Relaxed structures: amorphous Fe79P16W5

A learned potential made each cell by melting and quenching, and DFT then relaxed it at 0 K.

A cell of the glass, with its volume free (Fe79P16W5), relaxed in r2SCAN:
100
Lattice="10.6677 0 0 0 10.6677 0 0 0 10.6677" pbc="T T T"
Fe 10.124 9.303 0.104
P 1.521 8.624 0.412
Fe 8.824 3.335 0.55
Fe 4.457 6.546 0.458
Fe 3.752 8.988 0.481
Fe 1.238 0.351 0.566
P 6.644 3.434 0.565
Fe 7.907 9.781 0.646
P 3.604 0.614 0.797
Fe 0.096 6.949 0.941
Fe 6.829 5.567 1.097
Fe 5.637 10.386 1.128
Fe 6.442 7.923 1.299
P 10.629 2.066 1.356
Fe 4.688 4.134 1.389
Fe 7.44 1.484 1.5
Fe 2.434 2.466 1.59
Fe 0.25 4.3 1.768
Fe 2.459 5.116 1.751
Fe 2.653 7.492 2.093
Fe 9.467 0.208 2.214
W 8.941 5.63 2.313
Fe 9.082 8.346 2.386
Fe 0.824 9.305 2.455
Fe 5.06 1.729 2.58
Fe 4.723 8.586 2.822
Fe 3.075 10.345 2.762
Fe 6.759 3.969 2.884
Fe 4.656 6.062 2.936
Fe 9.222 2.92 3.054
Fe 6.926 9.957 3.119
Fe 0.937 0.974 3.302
P 3.603 3.713 3.299
Fe 0.536 7.07 3.284
Fe 7.01 6.877 3.415
Fe 1.404 3.269 3.859
Fe 7.235 1.771 4.085
Fe 2.273 5.601 4.11
Fe 3.304 1.646 4.294
Fe 10.474 4.96 4.274
P 9.46 0.905 4.511
Fe 2.796 8.115 4.529
Fe 9.237 6.911 4.567
Fe 10.465 9.383 4.608
P 5.849 5.35 4.762
P 7.707 8.557 4.831
Fe 4.932 10.364 4.831
Fe 8.04 4.443 4.877
Fe 5.411 7.857 5.043
P 2.369 10.355 4.957
Fe 9.857 2.951 5.441
P 5.242 1.921 5.716
Fe 7.697 10.627 5.744
Fe 3.485 3.504 5.782
Fe 3.883 6.184 5.798
Fe 0.809 7.006 5.776
Fe 1.175 1.652 5.888
Fe 7.335 6.505 6.102
Fe 1.308 4.466 6.151
Fe 7.346 2.499 6.476
Fe 9.777 5.655 6.736
W 9.335 8.382 6.704
Fe 1.287 9.411 6.72
Fe 9.779 0.575 6.848
Fe 4.007 9.058 6.843
Fe 5.893 4.482 6.938
Fe 3.243 0.8 7.03
Fe 6.583 8.755 6.967
Fe 5.804 0.314 7.364
Fe 2.421 7.217 7.499
P 8.047 4.605 7.649
Fe 2.104 2.979 7.841
Fe 3.541 5.005 7.828
Fe 5.277 6.823 7.805
P 7.945 1.03 7.997
W 9.949 3.042 7.995
Fe 4.685 2.591 8.144
Fe 1.038 5.18 8.337
Fe 8.023 6.959 8.315
Fe 0.935 0.953 8.4
P 10.433 9.704 8.502
Fe 0.038 7.378 8.806
Fe 8.191 9.477 8.791
P 3.929 8.192 9.008
Fe 2.074 9.518 9.02
Fe 7.312 2.963 9.07
Fe 4.368 10.567 9.267
Fe 5.522 4.573 9.519
Fe 2.779 1.616 9.637
Fe 6.102 8.789 9.601
Fe 9.368 5.203 9.714
Fe 6.626 0.642 9.772
P 6.5 6.594 9.884
W 9.414 1.059 9.968
Fe 2.365 6.846 10.01
Fe 0.703 2.973 10.076
W 3.109 4.135 10.062
P 0.926 5.215 10.538
Fe 4.967 2.18 10.593
Fe 8.532 7.411 10.657

A cell of the glass, with its volume free (Fe79P16W5), relaxed in r2SCAN:
100
Lattice="10.6472 0 0 0 10.6472 0 0 0 10.6472" pbc="T T T"
Fe 0.794 1.005 0.14
Fe 0.117 3.308 0.129
Fe 4.336 10.397 0.142
Fe 1.43 9.297 0.236
P 3.083 1.54 0.3
Fe 6.61 3.026 0.411
Fe 9.304 10.081 0.435
Fe 4.029 3.784 0.473
Fe 10.047 5.772 0.707
Fe 1.914 4.973 0.768
Fe 7.593 5.365 0.962
Fe 3.663 8.362 1.173
P 1.514 7.173 1.296
Fe 8.162 7.746 1.345
Fe 5.796 7.32 1.5
Fe 8.788 3.445 1.57
P 5.51 5.031 1.566
Fe 6.296 9.773 1.561
Fe 7.481 1.321 1.872
W 4.923 1.635 1.919
Fe 2.14 2.748 1.858
Fe 2.349 0.324 2.084
Fe 10.054 1.544 2.069
P 0.207 3.955 2.289
Fe 10.287 8.002 2.258
P 0.306 10.138 2.286
Fe 3.521 6.165 2.43
P 4.138 10.027 2.803
Fe 8.58 9.974 2.788
Fe 9.166 5.699 2.946
Fe 1.002 5.914 3.132
Fe 4.308 3.979 3.243
Fe 7.104 3.795 3.253
Fe 6.74 6.183 3.343
W 2.028 8.478 3.284
P 6.776 8.513 3.404
Fe 6.043 0.049 3.948
Fe 1.949 3.817 3.901
Fe 4.53 7.947 3.931
Fe 0.845 1.232 4.034
Fe 8.369 1.537 4.097
Fe 3.266 1.748 4.068
Fe 8.724 7.776 4.123
Fe 9.818 3.547 4.334
Fe 5.62 2.347 4.598
Fe 10.56 9.683 4.654
Fe 0.121 7.192 4.92
Fe 3.116 10.223 4.893
Fe 2.817 6.16 4.985
Fe 5.744 4.908 5.219
Fe 8.332 5.488 5.207
Fe 8.023 9.893 5.152
P 0.755 5.062 5.461
Fe 6.869 7.398 5.625
Fe 7.695 3.207 5.762
Fe 3.578 3.504 5.766
Fe 0.945 2.723 5.878
Fe 1.854 8.436 5.884
Fe 5.334 9.372 5.922
P 4.697 6.911 5.962
Fe 9.682 1.169 6.118
Fe 6.759 0.992 6.342
Fe 1.369 0.266 6.592
Fe 4.224 1.13 6.567
P 5.557 3.187 6.9
Fe 9.793 4.467 6.969
W 9.885 8.973 6.994
P 7.364 9.1 7.129
P 3.376 9.64 7.225
Fe 0.567 6.657 7.317
Fe 1.96 4.508 7.387
Fe 7.134 4.986 7.443
Fe 4.515 5.183 7.385
P 2.449 2.266 7.483
Fe 8.659 6.817 7.552
P 8.757 2.596 7.723
Fe 3.078 7.002 7.667
Fe 5.776 7.553 7.994
Fe 8.303 0.347 8.124
Fe 1.471 8.827 8.295
Fe 5.507 10.286 8.323
Fe 0.228 2.342 8.394
Fe 6.768 2.344 8.579
Fe 2.574 0.425 8.913
Fe 10.53 10.502 8.918
Fe 0.387 5.081 9.143
P 3.164 4.998 9.245
Fe 3.708 8.698 9.31
Fe 7.934 8.925 9.299
Fe 4.709 1.936 9.423
Fe 5.709 4.519 9.398
W 8.6 4.284 9.514
Fe 2.161 3.027 9.632
Fe 7.197 6.626 9.674
W 10.111 7.772 9.66
Fe 1.932 6.93 9.804
P 5.801 8.594 10.241
Fe 6.727 0.532 10.31
Fe 8.894 1.76 10.251
Fe 4.521 6.472 10.301

A cell of the glass, with its volume free (Fe79P16W5), relaxed in r2SCAN:
100
Lattice="10.6411 0 0 0 10.6411 0 0 0 10.6411" pbc="T T T"
Fe 1.669 4.794 0.031
Fe 5.737 1.376 0.227
Fe 3.51 3.177 0.175
Fe 9.932 3.636 0.435
Fe 4.299 9.679 0.523
Fe 8.373 10.39 0.47
Fe 5.688 3.755 0.85
Fe 0.599 8.789 0.783
Fe 8.09 1.919 1.301
Fe 4.231 7.305 1.338
P 6.014 5.917 1.375
Fe 2.115 0.325 1.477
Fe 10.427 0.977 1.502
Fe 6.601 8.385 1.536
Fe 1.689 6.594 1.586
P 9.93 7.142 1.591
Fe 7.888 4.194 1.928
P 2.633 8.772 1.874
W 1.631 3.296 1.996
Fe 3.956 1.715 2.152
Fe 3.9 4.999 2.171
Fe 10.382 5.107 2.229
Fe 6.547 0.073 2.314
P 6.111 2.338 2.441
Fe 9.189 9.073 2.353
Fe 7.952 6.493 2.655
P 9.757 2.885 2.853
Fe 0.815 9.772 3.186
W 4.564 9.461 3.385
P 2.029 5.297 3.49
Fe 5.435 6.925 3.464
Fe 9.102 0.5 3.586
Fe 0.961 1.618 3.614
Fe 5.957 4.437 3.584
Fe 2.953 7.353 3.655
Fe 7.463 8.517 3.825
Fe 0.274 6.961 3.856
Fe 7.6 2.324 4.093
Fe 8.827 4.673 4.169
W 3.217 3.242 4.31
Fe 5.168 1.587 4.371
Fe 2.877 0.512 4.531
Fe 0.619 3.996 4.558
Fe 9.681 9.028 4.848
Fe 6.929 10.547 4.881
P 8.948 6.782 4.994
Fe 4.102 5.633 5.093
Fe 6.855 5.929 5.344
Fe 1.608 8.779 5.271
Fe 0.407 0.287 5.396
Fe 9.72 2.359 5.371
P 5.885 8.461 5.377
Fe 1.795 6.221 5.761
P 7.752 3.739 5.942
Fe 3.787 8.027 5.947
Fe 5.395 3.865 6.049
Fe 4.635 10.368 5.997
Fe 1.524 2.234 6.078
Fe 8.726 0.368 6.423
Fe 7.968 8.227 6.434
P 3.967 1.948 6.472
W 10.041 4.838 6.602
Fe 10.453 7.301 6.59
Fe 6.435 1.715 6.653
Fe 2.586 4.197 6.749
P 10.605 9.485 7.042
Fe 2.428 10.531 7.007
Fe 5.888 6.955 7.27
Fe 6.553 9.929 7.384
Fe 1.962 8.124 7.584
Fe 8.726 2.599 7.674
Fe 3.707 6.248 7.791
Fe 0.238 1.062 7.865
Fe 7.013 4.765 7.939
Fe 1.195 5.908 8.307
Fe 8.939 6.69 8.328
Fe 2.677 2.041 8.394
Fe 4.224 8.81 8.38
Fe 4.674 0.538 8.47
Fe 0.62 3.444 8.501
Fe 5.144 2.948 8.629
P 7.292 8.154 8.678
Fe 8.848 9.941 8.683
Fe 7.192 1.129 8.945
P 3.018 4.347 8.958
P 9.271 4.509 8.983
Fe 0.1 8.316 9.091
Fe 2.21 10.036 9.408
Fe 5.186 5.158 9.621
Fe 9.454 1.714 9.776
Fe 7.429 3.325 9.912
W 2.649 7.501 10.02
Fe 5.564 7.455 9.97
Fe 6.339 9.741 9.995
P 0.076 10.517 10.108
Fe 1.272 1.953 10.333
Fe 10.494 6.213 10.292
P 3.488 1.037 10.395
Fe 7.83 5.65 10.511
Fe 8.557 8.034 10.589

A cell of the glass, with its volume free (Fe79P16W5), relaxed in r2SCAN:
100
Lattice="10.6371 0 0 0 10.6371 0 0 0 10.6371" pbc="T T T"
P 8.884 0.176 0.182
Fe 0.214 9.729 0.271
P 4.141 7.672 0.537
W 0.139 1.775 0.713
P 6.95 2.936 0.84
Fe 6.462 8.029 0.914
Fe 9.081 3.696 1.082
Fe 0.958 4.146 1.064
Fe 2.082 6.627 1.052
Fe 10.005 6.07 1.246
Fe 4.805 9.871 1.253
Fe 2.081 0.049 1.421
Fe 7.244 5.503 1.365
Fe 8.86 8.456 1.359
Fe 3.06 2.557 1.503
Fe 5.153 4.182 1.718
Fe 5.393 1.643 1.751
Fe 8.186 1.234 1.996
Fe 0.776 8.308 2.126
P 7.011 9.874 2.141
P 2.905 4.826 2.237
Fe 4.724 6.594 2.496
Fe 3.201 8.684 2.479
Fe 10.209 10.595 2.658
P 1.312 1.512 3.019
Fe 3.712 0.684 3.146
Fe 7.266 3.128 3.085
Fe 10.046 2.918 3.173
Fe 0.845 5.856 3.181
P 9.54 7.36 3.221
Fe 8.69 5.197 3.338
Fe 7.179 7.19 3.391
Fe 5.494 8.856 3.548
Fe 6.151 0.645 3.827
Fe 1.824 3.528 3.813
Fe 6.085 4.998 3.8
Fe 1.738 10.024 3.82
Fe 4.639 2.862 3.938
W 8.418 9.482 4.146
Fe 3.694 5.232 4.291
Fe 8.611 1.475 4.513
W 2.593 7.567 4.668
Fe 0.184 8.426 4.677
P 10.291 4.593 4.751
Fe 10.58 0.435 5.114
P 6.639 2.436 5.228
W 3.941 9.729 5.197
Fe 5.153 7.135 5.311
Fe 2.417 1.355 5.36
P 7.203 5.981 5.418
Fe 8.266 3.959 5.648
Fe 1.523 5.317 5.581
Fe 9.341 6.704 5.56
P 3.145 3.537 5.842
Fe 0.314 2.813 5.89
Fe 7.12 0.159 6
Fe 4.803 1.315 5.987
Fe 5.449 4.275 6.126
Fe 7.346 8.175 6.162
Fe 1.549 9.592 6.217
Fe 3.515 5.903 6.707
W 9.558 9.379 6.809
Fe 9.085 1.66 6.996
Fe 5.492 9.438 7.1
Fe 10.216 4.903 7.151
Fe 1.097 7.087 7.176
Fe 3.291 8.28 7.222
Fe 1.027 1.09 7.388
Fe 6.528 2.625 7.68
Fe 2.002 4.219 7.749
Fe 7.194 5.644 7.68
Fe 3.223 0.018 7.808
Fe 3.819 2.42 7.873
P 5.118 7.069 7.909
P 8.507 3.71 8.017
Fe 9.396 7.072 8.095
Fe 7.576 0.025 8.382
P 5.339 0.736 8.485
Fe 4.641 4.638 8.458
Fe 0.89 9.135 8.469
Fe 7.035 8.058 8.595
Fe 9.989 0.493 8.909
Fe 10.622 3.034 8.908
Fe 2.981 6.86 9.139
Fe 4.889 9.031 9.412
Fe 1.037 5.316 9.55
Fe 8.956 8.966 9.54
P 1.563 0.541 9.662
Fe 6.962 4.312 9.73
Fe 9.289 5.041 9.72
Fe 8.349 2.187 9.777
Fe 2.343 2.8 9.754
Fe 5.04 2.811 10.097
Fe 5.623 6.278 10.092
Fe 0.328 7.489 10.161
Fe 3.822 0.751 10.317
P 8.217 6.925 10.301
Fe 2.531 9.046 10.356
Fe 6.513 0.453 10.573
Fe 3.419 4.824 10.609
